Relaxed structures: Cmc21 Si2N2O(010) on R-3c TeO3(0001)

1 cell of Si2N2O(010) on 2 of TeO3(0001), with [001] along [2-1-10]; the film is strained by +0.7% and −4.7% in the plane and +0.9% along its normal. The learned potential PET-MAD placed the film on the substrate, for up to three pairs of terminations. DFT then relaxed up to 6 Å on each side of the interface, with the rest of the substrate held and the rest of the film rigid, and the same atoms of each slab alone.

The interface (28 N, 68 O, 28 Si and 18 Te atoms), relaxed in r2SCAN+rVV10:
142
Lattice="2.4415 4.2288 0 -7.3246 4.2288 0 0 0 53.76" pbc="T T F"
O -3 1.966 7.234
O 0.351 1.129 7.605
O 1.716 4.545 7.802
Te -2.31 1.37 8.784
Te -5.026 5.646 8.768
O -0.688 4.101 9.639
O -5.611 4.107 9.715
O -3.314 5.719 9.794
O -3.275 2.679 9.855
O 1.573 2.761 9.9
O -0.813 1.506 9.968
Te -2.426 6.992 10.948
Te 0.011 2.85 11.043
O -4.025 4.127 12.029
O -1.706 5.593 12.042
O -4.025 7.141 12.034
O 0.746 1.42 12.081
O -1.587 2.915 12.063
O 0.855 4.203 12.066
Te -7.307 4.229 13.185
Te -2.459 4.228 13.184
O -0.877 1.299 14.271
O -3.128 2.819 14.271
O -5.761 4.339 14.271
O -0.878 4.339 14.271
O -3.319 5.528 14.271
O -5.57 7.048 14.271
Te -2.442 1.41 15.357
Te -4.883 5.638 15.357
O 0.877 1.52 16.444
O -1.564 2.709 16.444
O -4.197 4.229 16.444
O 0.686 4.229 16.444
O -1.564 5.749 16.444
O -4.005 6.938 16.444
Te -4.883 2.819 17.531
Te 0 2.819 17.531
O -0.687 1.41 18.617
O -3.319 2.929 18.617
O 1.564 2.929 18.617
O -5.761 4.119 18.617
O -0.878 4.119 18.617
O -3.128 5.638 18.617
Te 0 0 19.704
Te -2.442 4.229 19.704
O -1.755 2.819 20.791
O -4.005 4.339 20.791
O 0.878 4.339 20.791
O -6.447 5.528 20.791
O -1.564 5.528 20.791
O -4.197 7.048 20.791
Te -2.443 1.41 21.889
Te -4.884 5.636 21.889
O 1.541 2.718 22.945
O -0.742 4.226 22.94
O -0.88 1.522 23.022
O -3.299 2.691 23.021
O -5.562 4.234 22.993
O -3.3 5.737 22.964
Te -0.002 2.873 24.067
Te -2.449 7.025 24.086
O -4.111 7.196 25.025
O -3.976 4.086 25.139
O 0.844 4.183 25.097
O -1.818 5.611 25.241
O 0.771 1.53 25.285
O -1.467 2.96 25.312
Te -7.28 4.262 26.21
Te -2.499 4.197 26.378
O -2.933 2.508 27.15
O -3.842 5.57 27.174
O -5.581 3.879 27.255
N -1.265 4.41 28.135
N -4.096 5.9 28.518
Si -0.736 5.999 28.545
Si -3.195 7.384 28.674
O 0.694 2.71 28.882
O -4.243 2.695 29.34
Si -0.795 3.228 29.337
Si -5.557 5.861 29.472
N -1.805 1.847 29.571
N -6.278 4.337 29.713
N -0.694 4.015 30.895
N -4.979 6.427 31.003
Si 0.407 5.33 31.117
Si -4.389 8.028 31.221
O -0.65 0.566 31.737
O -3.016 4.853 31.77
Si -1.856 3.814 32.184
Si -4.495 5.304 32.215
N -2.489 2.224 32.333
N -5.576 3.981 32.367
N -1.227 4.301 33.733
N -4.354 6.104 33.732
Si -0.633 5.906 33.87
Si -3.263 7.422 33.869
O -4.236 2.7 34.299
O 0.647 2.699 34.552
Si -0.82 3.192 34.982
Si -5.514 5.906 34.983
N -1.912 1.875 35.12
N -6.114 4.303 35.118
N -0.692 3.989 36.503
N -4.89 6.416 36.504
Si 0.399 5.308 36.64
Si -4.295 8.02 36.64
O -0.574 0.586 37.069
O -3.015 4.813 37.323
Si -1.852 3.791 37.754
Si -4.482 5.307 37.753
N -2.452 2.189 37.889
N -5.574 3.99 37.89
N -1.227 4.301 39.274
N -4.354 6.104 39.273
Si -0.633 5.906 39.41
Si -3.263 7.422 39.41
O -4.236 2.7 39.84
O 0.647 2.699 40.093
Si -0.82 3.192 40.523
Si -5.514 5.906 40.524
N -1.912 1.875 40.66
N -6.114 4.303 40.659
N -0.725 4.012 42.032
N -4.849 6.397 42.031
Si 0.387 5.32 42.186
Si -4.276 8.015 42.185
O -0.589 0.558 42.61
O -2.967 4.894 43.135
Si -1.826 3.78 43.33
Si -4.501 5.326 43.328
N -2.476 2.203 43.423
N -5.542 3.974 43.42
N -0.971 4.201 44.797
N -4.564 6.277 44.795
Si -0.572 5.889 45.011
Si -3.304 7.468 45.007
O -1.932 6.691 45.361
Si -0.774 2.98 45.932
Si -5.719 5.838 45.933
N -1.855 1.838 46.193
N -6.177 4.334 46.184
O 0.741 2.86 46.501

The strained slab of Cmc21 Si2N2O(010) alone (28 N, 14 O and 28 Si atoms), relaxed in r2SCAN+rVV10:
70
Lattice="2.4415 4.2288 0 -7.3246 4.2288 0 0 0 32" pbc="T T F"
O -4.149 2.842 6.679
N -1.266 4.321 6.987
N -4.31 6.078 6.985
Si -0.835 5.832 7.257
Si -3.217 7.206 7.255
O 0.501 2.438 7.818
Si -0.86 3.232 8.181
Si -5.455 5.885 8.18
N -2.132 2.05 8.403
N -5.844 4.192 8.402
N -0.657 3.969 9.768
N -4.918 6.428 9.767
Si 0.383 5.322 9.866
Si -4.267 8.006 9.865
O -0.52 0.668 10.051
O -3.024 4.789 10.576
Si -1.832 3.784 11.008
Si -4.492 5.317 11.007
N -2.409 2.165 11.163
N -5.604 4.007 11.162
N -1.224 4.297 12.537
N -4.351 6.1 12.536
Si -0.63 5.902 12.673
Si -3.26 7.418 12.673
O -4.233 2.696 13.102
O 0.65 2.695 13.356
Si -0.817 3.188 13.786
Si -5.511 5.902 13.787
N -1.909 1.871 13.923
N -6.111 4.299 13.922
N -0.689 3.985 15.306
N -4.887 6.412 15.308
Si 0.402 5.304 15.443
Si -4.292 8.016 15.444
O -0.571 0.582 15.873
O -3.012 4.809 16.127
Si -1.849 3.788 16.558
Si -4.479 5.303 16.557
N -2.449 2.185 16.692
N -5.571 3.986 16.694
N -1.224 4.297 18.078
N -4.351 6.1 18.077
Si -0.63 5.902 18.214
Si -3.26 7.418 18.214
O -4.233 2.696 18.643
O 0.65 2.695 18.897
Si -0.817 3.188 19.327
Si -5.511 5.902 19.328
N -1.909 1.871 19.464
N -6.111 4.299 19.463
N -0.722 4.008 20.836
N -4.846 6.393 20.835
Si 0.39 5.316 20.99
Si -4.273 8.011 20.989
O -0.586 0.554 21.413
O -2.964 4.89 21.939
Si -1.823 3.776 22.134
Si -4.498 5.322 22.131
N -2.473 2.199 22.227
N -5.538 3.97 22.224
N -0.968 4.197 23.601
N -4.561 6.273 23.599
Si -0.569 5.885 23.815
Si -3.301 7.464 23.811
O -1.929 6.687 24.165
Si -0.771 2.976 24.736
Si -5.716 5.834 24.737
N -1.851 1.834 24.997
N -6.174 4.33 24.988
O 0.744 2.856 25.305

The interface (28 N, 68 O, 28 Si and 18 Te atoms), relaxed in r2SCAN+rVV10:
142
Lattice="2.4415 4.2288 0 -7.3246 4.2288 0 0 0 53.76" pbc="T T F"
O -3 1.966 6.731
O 0.351 1.129 7.103
O 1.716 4.545 7.3
Te -2.31 1.37 8.282
Te -5.026 5.646 8.266
O -0.688 4.101 9.137
O -5.611 4.107 9.212
O -3.314 5.719 9.291
O -3.275 2.679 9.352
O 1.573 2.761 9.397
O -0.813 1.506 9.465
Te -2.426 6.992 10.446
Te 0.011 2.85 10.541
O -4.025 4.127 11.526
O -1.706 5.593 11.539
O -4.025 7.141 11.532
O 0.746 1.42 11.579
O -1.587 2.915 11.56
O 0.855 4.203 11.563
Te -7.307 4.229 12.683
Te -2.459 4.228 12.681
O -0.877 1.299 13.768
O -3.128 2.819 13.768
O -5.761 4.339 13.768
O -0.878 4.339 13.768
O -3.319 5.528 13.768
O -5.57 7.048 13.768
Te -2.442 1.41 14.855
Te -4.883 5.638 14.855
O 0.877 1.52 15.941
O -1.564 2.709 15.941
O -4.197 4.229 15.941
O 0.686 4.229 15.941
O -1.564 5.749 15.941
O -4.005 6.938 15.941
Te -4.883 2.819 17.028
Te 0 2.819 17.028
O -0.687 1.41 18.115
O -3.319 2.929 18.115
O 1.564 2.929 18.115
O -5.761 4.119 18.115
O -0.878 4.119 18.115
O -3.128 5.638 18.115
Te 0 0 19.202
Te -2.442 4.229 19.202
O -1.755 2.819 20.288
O -4.005 4.339 20.288
O 0.878 4.339 20.288
O -6.447 5.528 20.288
O -1.564 5.528 20.288
O -4.197 7.048 20.288
Te -4.886 5.638 21.39
Te -0.001 5.637 21.383
O -0.731 4.203 22.402
O -0.889 1.517 22.507
O -3.289 2.754 22.475
O -5.567 4.231 22.526
O -3.318 5.734 22.484
O -5.757 6.922 22.497
Te -0.022 2.853 23.577
Te -2.408 7.023 23.567
O -1.681 5.574 24.545
O 0.838 4.144 24.594
O -3.932 7.091 24.74
O 0.665 1.464 24.758
O -1.545 2.952 24.788
O -4.079 4.095 24.807
Te -2.487 4.3 25.786
Te -4.826 8.415 25.767
O -2.655 2.847 27.059
O -5.741 4.723 27.091
O -2.593 5.511 27.088
O -0.102 2.424 27.693
Si -1.635 2.488 28.267
Si -6.547 5.406 28.312
N 0.555 5.069 28.749
N 1.887 4.357 28.788
N -1.649 3.457 29.681
N -5.701 5.867 29.708
Si -0.412 4.569 30.095
Si -5.4 7.499 30.131
O -3.919 4.25 30.578
Si -2.763 3.223 30.969
O 0.66 3.763 31.018
Si -5.37 4.761 30.985
N -0.927 5.856 31.103
N -4.029 7.687 31.128
N -2.129 3.742 32.493
N -5.249 5.563 32.505
Si -1.537 5.35 32.646
Si -4.152 6.876 32.656
O -2.687 6.383 33.084
O -0.259 2.14 33.336
Si -1.721 2.644 33.757
Si -6.415 5.357 33.758
N -0.371 5.555 33.894
N -4.573 7.984 33.892
N -1.593 3.441 35.277
N -5.79 5.867 35.278
Si -0.501 4.759 35.414
Si -5.196 7.471 35.414
O 0.967 4.266 35.843
O -3.916 4.265 36.097
Si -2.753 3.243 36.528
Si -5.383 4.758 36.527
N -0.911 5.869 36.663
N -4.034 7.67 36.664
N -2.128 3.753 38.049
N -5.255 5.555 38.047
Si -1.533 5.357 38.185
Si -4.164 6.874 38.184
O -2.696 6.38 38.614
O -0.253 2.15 38.867
Si -1.721 2.644 39.298
Si -6.415 5.357 39.298
N -0.371 5.555 39.435
N -4.573 7.984 39.433
N -1.593 3.441 40.818
N -5.79 5.867 40.819
Si -0.501 4.759 40.955
Si -5.196 7.471 40.955
O 0.967 4.266 41.384
O -3.919 4.261 41.623
Si -2.755 3.242 42.066
Si -5.381 4.761 42.068
N -0.913 5.868 42.2
N -4.029 7.67 42.2
N -2.141 3.761 43.585
N -5.238 5.552 43.586
Si -1.551 5.361 43.709
Si -4.147 6.863 43.708
O -2.674 6.415 44.155
O -0.29 2.09 44.326
Si -1.706 2.686 44.872
Si -6.389 5.393 44.871
N -0.357 5.573 44.96
N -4.556 8.002 44.962
Si -0.405 4.527 46.254
Si -5.437 7.437 46.256
N -1.564 3.428 46.367
N -5.821 5.887 46.368
O 1.046 4.4 47

The strained slab of Cmc21 Si2N2O(010) alone (28 N, 14 O and 28 Si atoms), relaxed in r2SCAN+rVV10:
70
Lattice="2.4415 4.2288 0 -7.3246 4.2288 0 0 0 33.6" pbc="T T F"
O -0.216 2.263 7.15
N -0.387 5.536 7.776
N -4.62 7.981 7.775
Si -1.668 2.402 7.891
Si -6.692 5.304 7.89
N -1.62 3.45 9.184
N -5.808 5.87 9.183
Si -0.522 4.79 9.269
Si -5.198 7.492 9.268
O 0.889 4.177 9.805
O -3.927 4.291 9.99
Si -2.804 3.237 10.441
Si -5.401 4.739 10.441
N -0.95 5.864 10.565
N -4.053 7.658 10.564
N -2.166 3.742 11.952
N -5.282 5.544 11.951
Si -1.565 5.348 12.085
Si -4.193 6.868 12.085
O -2.729 6.367 12.527
O -0.283 2.143 12.767
Si -1.753 2.632 13.2
Si -6.447 5.346 13.201
N -0.404 5.544 13.338
N -4.606 7.972 13.336
N -1.625 3.429 14.721
N -5.823 5.856 14.722
Si -0.534 4.748 14.858
Si -5.228 7.46 14.858
O 0.934 4.255 15.287
O -3.948 4.253 15.541
Si -2.785 3.232 15.972
Si -5.415 4.747 15.971
N -0.943 5.858 16.107
N -4.066 7.659 16.108
N -2.16 3.741 17.492
N -5.287 5.544 17.491
Si -1.566 5.346 17.629
Si -4.196 6.862 17.628
O -2.728 6.369 18.058
O -0.286 2.139 18.311
Si -1.753 2.632 18.741
Si -6.447 5.346 18.742
N -0.404 5.544 18.879
N -4.606 7.972 18.877
N -1.625 3.429 20.262
N -5.823 5.856 20.263
Si -0.534 4.748 20.398
Si -5.228 7.46 20.399
O 0.934 4.255 20.828
O -3.951 4.25 21.067
Si -2.787 3.231 21.51
Si -5.413 4.75 21.511
N -0.945 5.857 21.644
N -4.061 7.659 21.644
N -2.173 3.75 23.029
N -5.271 5.541 23.029
Si -1.583 5.349 23.153
Si -4.179 6.852 23.152
O -2.706 6.404 23.599
O -0.322 2.079 23.77
Si -1.739 2.675 24.316
Si -6.421 5.381 24.315
N -0.389 5.562 24.404
N -4.588 7.99 24.406
Si -0.438 4.516 25.697
Si -5.469 7.426 25.7
N -1.596 3.417 25.811
N -5.854 5.876 25.812
O 1.014 4.389 26.444

The interface (28 N, 68 O, 28 Si and 18 Te atoms), relaxed in r2SCAN+rVV10:
142
Lattice="2.4415 4.2288 0 -7.3246 4.2288 0 0 0 53.76" pbc="T T F"
Te -7.183 4.37 7.438
O -1.114 6.045 7.925
O -2.249 2.693 8.005
O -4.383 4.519 8.04
O 0.869 4.332 8.275
O 0.692 1.657 8.42
O -4.083 7.137 8.388
Te -4.862 5.625 9.406
Te -2.439 1.42 9.455
O -0.762 4.172 10.396
O -0.863 1.478 10.531
O -3.299 2.752 10.523
O -3.246 5.713 10.464
O -5.703 6.983 10.549
O -5.623 4.278 10.596
Te 0.024 2.825 11.623
Te -2.454 7.053 11.617
O 0.716 1.417 12.723
O -1.571 2.915 12.686
O -4.019 4.15 12.713
O 0.851 4.175 12.7
O -1.724 5.635 12.698
O -4.028 7.117 12.725
Te 0 0 13.815
Te -2.442 4.229 13.815
O -0.877 1.299 14.902
O -3.128 2.819 14.902
O -5.761 4.339 14.902
O -0.878 4.339 14.902
O -3.319 5.528 14.902
O -5.57 7.048 14.902
Te -2.442 1.41 15.988
Te -4.883 5.638 15.988
O 0.877 1.52 17.075
O -1.564 2.709 17.075
O -4.197 4.229 17.075
O 0.686 4.229 17.075
O -1.564 5.749 17.075
O -4.005 6.938 17.075
Te -4.883 2.819 18.162
Te 0 2.819 18.162
O -0.687 1.41 19.249
O -3.319 2.929 19.249
O 1.564 2.929 19.249
O -5.761 4.119 19.249
O -0.878 4.119 19.249
O -3.128 5.638 19.249
Te 0 0 20.335
Te -2.442 4.229 20.335
O -1.721 2.805 21.403
O -4.033 4.363 21.416
O -1.527 5.508 21.402
O -6.473 5.57 21.43
O 0.9 4.293 21.455
O -4.224 7.061 21.461
Te -2.393 1.4 22.508
Te -4.929 5.641 22.549
O -3.351 2.712 23.466
O -3.293 5.762 23.524
O -0.827 1.517 23.635
O -5.663 4.207 23.588
O -0.667 4.246 23.601
O -5.727 6.867 23.883
Te -4.852 2.807 24.62
Te -0.086 2.891 24.811
O -3.921 4.258 25.403
O -1.82 2.99 25.518
O -1.708 5.762 25.927
O -3.771 7.121 25.942
O 0.568 4.321 25.971
O 0.383 1.772 26.478
Te -2.631 4.226 26.797
Si 1.164 4.612 27.439
N -0.624 1.98 27.53
Si -3.453 7.482 27.528
N -4.605 4.297 27.76
O -4.923 7.953 27.856
N 0.231 4.255 28.841
N -3.333 6.361 28.872
Si 0.022 2.575 29.059
Si -4.603 5.25 29.138
O -5.972 6.024 29.449
O -1.152 5.944 30.029
Si 0.224 5.231 30.253
Si -2.439 6.809 30.277
N -1.041 2.241 30.361
N -4.408 4.206 30.474
N 0.132 4.387 31.747
N -3.096 6.263 31.776
Si -0.981 3.09 31.882
Si -3.663 4.655 31.931
O -2.458 3.626 32.245
O -4.922 7.851 32.638
Si 1.238 4.641 33.048
Si -3.459 7.349 33.049
N -0.609 2.017 33.185
N -4.812 4.441 33.184
N 0.612 4.131 34.568
N -3.588 6.554 34.569
Si 0.016 2.527 34.705
Si -4.68 5.236 34.706
O -6.147 5.731 35.135
O -1.263 5.731 35.388
Si 0.203 5.235 35.819
Si -2.424 6.755 35.819
N -1.15 2.327 35.954
N -4.271 4.131 35.956
N 0.074 4.439 37.34
N -3.05 6.246 37.339
Si -1.018 3.122 37.476
Si -3.647 4.641 37.476
O -2.485 3.617 37.905
O -4.925 7.846 38.159
Si 1.238 4.641 38.589
Si -3.459 7.349 38.59
N -0.609 2.017 38.726
N -4.812 4.441 38.725
N 0.612 4.131 40.109
N -3.588 6.554 40.11
Si 0.016 2.527 40.246
Si -4.68 5.236 40.247
O -6.147 5.731 40.676
O -1.261 5.736 40.915
Si 0.203 5.237 41.358
Si -2.426 6.752 41.359
N -1.15 2.329 41.492
N -4.269 4.126 41.492
N 0.06 4.446 42.876
N -3.04 6.233 42.877
Si -1.03 3.135 43.001
Si -3.629 4.632 43
O -2.505 3.58 43.447
O -4.892 7.907 43.618
Si 1.209 4.607 44.163
Si -3.476 7.309 44.163
N -0.617 1.995 44.251
N -4.82 4.417 44.254
Si 0.265 2.56 45.545
Si -4.772 5.463 45.548
N 0.638 4.113 45.659
N -3.621 6.57 45.659
O -6.224 5.595 46.292
